Relaxed point defects in AlGaB2O6 (C2/c)

Each is one defect in a periodic cell, named by the atoms that it adds and removes. Nearby atoms may have rearranged, and its site needn't be the most stable one. Unless it was free, the lattice is the bulk crystal's, which may come from another functional.

F in place of one O atom (Al12B24FGa12O71, charge +1), loosely relaxed in r2SCAN:
120
Lattice="-1.8559 7.9366 4.5347 5.5109 0 8.9966 11.0787 0 -4.6074" pbc="T T T"
O 9.363 0.708 -3.05
O 10.981 2.034 -1.591
Al 9.676 0.817 -1.205
Ga 5.081 1.678 -1.176
Ga 9.688 5.643 -1.209
B 7.695 3.304 -1.017
O 8.382 2.037 -0.831
O 10.884 4.218 -0.588
O 6.247 0.245 -0.538
O 7.578 3.718 0.437
O 10.006 0.711 0.633
O 0.771 0.667 0.705
O 5.414 1.924 0.726
O 5.405 4.693 0.669
O 10.063 5.904 0.685
B 6.13 0.663 0.908
B 10.757 4.63 0.867
Ga 8.76 2.289 1.062
Al 4.239 3.253 1.077
Al 8.716 7.093 1.058
B 11.375 0.676 1.216
B 2.022 0.403 1.271
B 6.777 4.625 1.256
O 12.069 1.937 1.399
F 2.866 2.055 1.406
O 7.5 0.716 1.484
O 2.912 4.681 1.52
O 7.453 5.889 1.454
O 0.737 3.694 1.746
O 9.941 3.725 1.681
O 5.318 7.699 1.73
O 11.268 0.245 2.656
O 2.06 0.292 2.696
O 6.638 4.199 2.7
O 4.456 3.214 2.929
O 13.693 3.257 2.871
O 9.09 7.236 2.897
O 9.129 2.042 2.951
O 4.516 6.006 2.985
B 9.821 3.308 3.132
B 0.6 3.294 3.2
B 5.209 7.274 3.177
Al 7.836 0.814 3.325
Ga 12.441 1.679 3.291
Al 12.44 4.784 3.295
Ga 7.815 5.638 3.341
Ga 3.247 1.683 3.431
Al 3.218 4.792 3.362
B 5.848 3.281 3.526
B 1.236 7.265 3.529
B 10.436 7.273 3.503
O 6.531 2.023 3.707
O 11.195 3.262 3.714
O 11.157 6.036 3.654
O 1.987 3.223 3.771
O 1.924 6.012 3.758
O 6.582 7.225 3.755
O 13.612 0.245 3.924
O 9.007 4.221 3.949
O 4.387 0.239 4.002
O 10.349 7.713 4.917
O 5.725 3.714 4.963
O 1.119 7.72 5.019
O 12.758 4.691 5.137
O 8.15 0.715 5.174
O 12.811 1.937 5.182
O 3.541 4.672 5.2
O 8.2 5.904 5.22
O 3.602 1.933 5.291
B 13.495 0.67 5.369
B 8.891 4.636 5.401
B 4.285 0.659 5.464
Ga 6.913 2.288 5.598
Al 2.289 3.151 5.642
Al 11.511 3.158 5.56
Ga 2.329 6.232 5.635
Ga 11.521 6.258 5.56
Al 6.898 7.121 5.601
B 9.523 0.672 5.746
B 14.13 4.646 5.717
B 4.92 4.625 5.785
O 10.212 1.936 5.938
O 5.658 0.709 6.026
O 10.264 4.691 5.977
O 5.6 5.895 5.967
O 1.052 4.683 6.055
O 8.083 3.72 6.222
O 12.688 7.693 6.194
O 3.457 7.69 6.263
O 9.411 0.239 7.198
O 4.803 4.207 7.231
O 14.022 4.213 7.163
O 11.829 3.255 7.407
O 7.221 7.225 7.439
O 7.275 2.035 7.497
O 2.67 6 7.525
O 11.885 6.008 7.45
B 12.568 7.273 7.64
B 7.967 3.306 7.671
B 3.357 7.266 7.713
Al 10.588 4.8 7.811
Al 5.964 0.82 7.854
Ga 5.978 5.647 7.859
B 8.596 7.278 8.012
B 3.987 3.31 8.054
O 9.291 6.014 8.206
O 13.943 7.22 8.217
O 4.681 2.04 8.264
O 9.342 3.262 8.258
O 4.724 7.22 8.291
O 7.16 4.221 8.484
O 3.866 3.742 9.5
O 8.48 7.705 9.46
O 6.346 5.89 9.761
B 7.042 4.629 9.928
Ga 4.992 2.311 10.148
Ga 9.652 6.292 10.092
Al 5.052 7.117 10.131
O 3.745 5.908 10.511
O 5.374 7.225 11.981

F in place of one O atom (Al12B24FGa12O71, charge -1), loosely relaxed in r2SCAN:
120
Lattice="-1.8559 7.9366 4.5347 5.5109 0 8.9966 11.0787 0 -4.6074" pbc="T T T"
O 9.351 0.686 -3.034
O 10.934 2.05 -1.575
Al 9.654 0.812 -1.201
Ga 9.734 5.647 -1.209
Ga 5.13 1.758 -1.071
B 7.693 3.326 -0.998
O 8.357 2.041 -0.826
F 3.584 0.558 -0.625
O 10.876 4.209 -0.576
O 6.21 0.262 -0.539
O 7.585 3.743 0.441
O 10.006 0.72 0.615
O 5.374 4.682 0.716
O 10.063 5.873 0.682
O 0.863 0.623 0.756
O 5.514 1.993 0.783
B 6.107 0.673 0.948
B 10.757 4.598 0.891
Ga 8.74 2.284 1.059
Al 8.771 7.093 1.077
B 11.4 0.653 1.167
Al 4.154 3.159 1.169
B 6.739 4.639 1.264
O 12.088 1.927 1.381
O 7.446 5.901 1.447
B 2.177 0.548 1.532
O 7.504 0.685 1.481
O 2.934 1.809 1.538
O 2.86 4.686 1.601
O 9.92 3.708 1.698
O 5.279 7.677 1.738
O 0.722 3.689 1.763
O 11.365 0.139 2.511
O 6.661 4.206 2.716
O 9.108 2.029 2.937
O 13.687 3.229 2.912
O 9.062 7.192 2.923
O 1.88 0.426 2.968
O 4.477 3.261 2.989
B 9.808 3.285 3.145
O 4.516 5.994 3.053
B 0.6 3.288 3.222
B 1.5 7.214 3.161
B 5.178 7.266 3.196
Al 7.823 0.796 3.317
Ga 12.39 1.638 3.299
Al 12.492 4.8 3.281
Ga 7.818 5.637 3.334
Ga 3.257 1.721 3.446
B 5.85 3.298 3.548
Al 3.195 4.844 3.51
B 10.425 7.28 3.553
O 6.537 2.021 3.708
O 11.174 6.024 3.652
O 11.162 3.201 3.755
O 1.962 3.27 3.811
O 6.557 7.234 3.763
O 13.627 0.252 3.932
O 1.923 6.123 3.947
O 4.392 0.238 4.017
O 9.014 4.208 3.971
O 10.54 0.224 4.555
O 5.776 3.714 4.991
O 10.307 7.617 4.956
O 8.186 0.708 5.14
O 12.763 4.672 5.145
O 12.793 1.918 5.212
O 3.562 4.558 5.243
O 8.174 5.886 5.221
O 3.611 1.916 5.326
B 13.479 0.649 5.382
B 8.888 4.636 5.419
B 4.295 0.647 5.464
B 9.633 0.609 5.562
Ga 6.93 2.279 5.593
Al 11.488 3.121 5.595
Ga 11.534 6.235 5.572
Al 6.869 7.103 5.595
Al 2.317 3.195 5.666
B 14.141 4.619 5.733
B 4.877 4.591 5.8
Ga 1.64 6.773 5.794
O 5.683 0.682 6.04
O 10.255 4.697 6.021
O 5.578 5.877 5.983
O 10.168 1.858 6.129
O 1.016 4.648 6.087
O 8.106 3.72 6.243
O 12.705 7.665 6.206
O 3.414 7.759 6.277
O 14.022 4.224 7.18
O 4.805 4.172 7.265
O 11.832 3.289 7.418
O 7.235 7.225 7.407
O 7.289 2.043 7.471
O 2.655 6.024 7.505
O 11.877 6.012 7.485
B 7.985 3.299 7.689
B 3.346 7.26 7.675
B 12.586 7.271 7.653
Ga 5.969 5.617 7.844
Al 6.055 0.796 7.897
Al 10.552 4.842 7.904
B 8.635 7.345 7.918
B 3.991 3.274 8.086
O 13.985 7.221 8.225
O 4.718 2.007 8.282
O 9.34 3.288 8.311
O 9.231 6.054 8.32
O 4.731 7.222 8.266
O 7.166 4.191 8.504
O 3.868 3.694 9.535
O 6.304 5.855 9.711
B 7.029 4.61 9.945
Ga 5.06 2.256 10.15
Al 5.047 7.121 10.103
Ga 9.441 6.369 10.201
O 3.766 5.888 10.52
O 7.857 7.41 11.03
O 5.505 7.235 11.914

F in place of one O atom (Al12B24FGa12O71, atomic moments summing to 0.8 μB), loosely relaxed in r2SCAN:
120
Lattice="-1.8559 7.9366 4.5347 5.5109 0 8.9966 11.0787 0 -4.6074" pbc="T T T"
O 9.356 0.724 -3.037
O 10.996 2.037 -1.589
Al 9.688 0.827 -1.202
Ga 5.067 1.69 -1.163
Ga 9.685 5.638 -1.203
B 7.695 3.304 -1.017
O 8.382 2.038 -0.82
O 10.859 4.211 -0.582
O 6.227 0.255 -0.505
O 7.585 3.735 0.428
O 10.008 0.719 0.637
O 0.738 0.646 0.692
O 5.403 4.696 0.678
O 10.053 5.892 0.69
O 5.366 1.918 0.752
B 6.1 0.663 0.945
B 10.758 4.628 0.866
F 2.608 2.027 1.083
Ga 8.751 2.296 1.068
Al 4.173 3.226 1.115
Al 8.738 7.108 1.054
B 2.06 0.539 1.243
B 11.391 0.672 1.201
B 6.782 4.645 1.253
O 12.091 1.928 1.391
O 7.442 5.92 1.436
O 7.484 0.729 1.502
O 2.894 4.672 1.511
O 9.942 3.716 1.687
O 0.71 3.723 1.754
O 5.3 7.738 1.758
O 2.037 0.247 2.646
O 11.275 0.245 2.649
O 6.719 4.207 2.695
O 13.701 3.231 2.844
O 4.513 3.418 2.916
O 9.076 7.225 2.898
O 9.113 2.051 2.961
O 4.503 6.039 2.988
B 9.823 3.311 3.137
B 0.624 3.306 3.215
B 5.193 7.295 3.194
Al 7.815 0.83 3.335
Ga 12.456 1.673 3.288
Al 12.443 4.767 3.279
Ga 7.837 5.661 3.335
Ga 3.458 1.544 3.368
Al 3.223 4.774 3.363
B 5.855 3.347 3.512
B 1.241 7.272 3.547
B 10.461 7.281 3.455
O 11.172 6.03 3.648
O 6.476 2.028 3.705
O 11.2 3.256 3.711
O 1.936 6.019 3.75
O 1.982 3.289 3.779
O 6.573 7.237 3.764
O 13.59 0.217 3.963
O 9.027 4.234 3.957
O 10.355 7.712 4.898
O 5.759 3.755 4.96
O 1.127 7.715 5.003
O 12.758 4.689 5.132
O 8.144 0.724 5.172
O 12.818 1.952 5.179
O 3.554 4.67 5.205
O 8.201 5.906 5.225
O 3.663 1.899 5.261
B 13.491 0.681 5.389
B 8.9 4.641 5.405
B 4.29 0.606 5.506
Ga 6.893 2.297 5.597
Al 2.328 3.112 5.586
Al 11.511 3.158 5.559
Ga 2.314 6.237 5.633
Ga 11.531 6.273 5.551
Al 6.9 7.127 5.6
B 9.521 0.681 5.746
B 14.131 4.636 5.709
B 4.922 4.639 5.784
O 10.21 1.944 5.939
O 5.669 0.684 6.049
O 10.272 4.695 5.983
O 5.594 5.914 5.982
O 1.047 4.685 6.051
O 8.089 3.725 6.22
O 3.446 7.685 6.312
O 12.646 7.719 6.263
O 9.41 0.251 7.193
O 4.819 4.191 7.223
O 14.019 4.202 7.152
O 11.83 3.251 7.408
O 7.223 7.236 7.436
O 7.263 2.045 7.482
O 2.714 5.922 7.504
O 11.879 5.987 7.456
B 7.965 3.31 7.665
B 12.553 7.255 7.672
Al 10.576 4.794 7.829
B 3.361 7.187 7.766
Al 5.967 0.811 7.863
Ga 5.985 5.647 7.863
B 3.987 3.299 8.04
B 8.597 7.285 8.012
O 9.286 6.02 8.215
O 13.932 7.204 8.22
O 4.674 2.03 8.255
O 9.342 3.277 8.253
O 4.749 7.203 8.299
O 7.154 4.223 8.481
O 2.511 7.933 8.685
O 3.867 3.738 9.487
O 8.481 7.714 9.458
O 6.355 5.903 9.762
B 7.032 4.634 9.933
Ga 5.016 2.307 10.143
Ga 9.658 6.29 10.103
Al 5.054 7.112 10.145
O 3.745 5.9 10.515
O 5.378 7.215 11.984
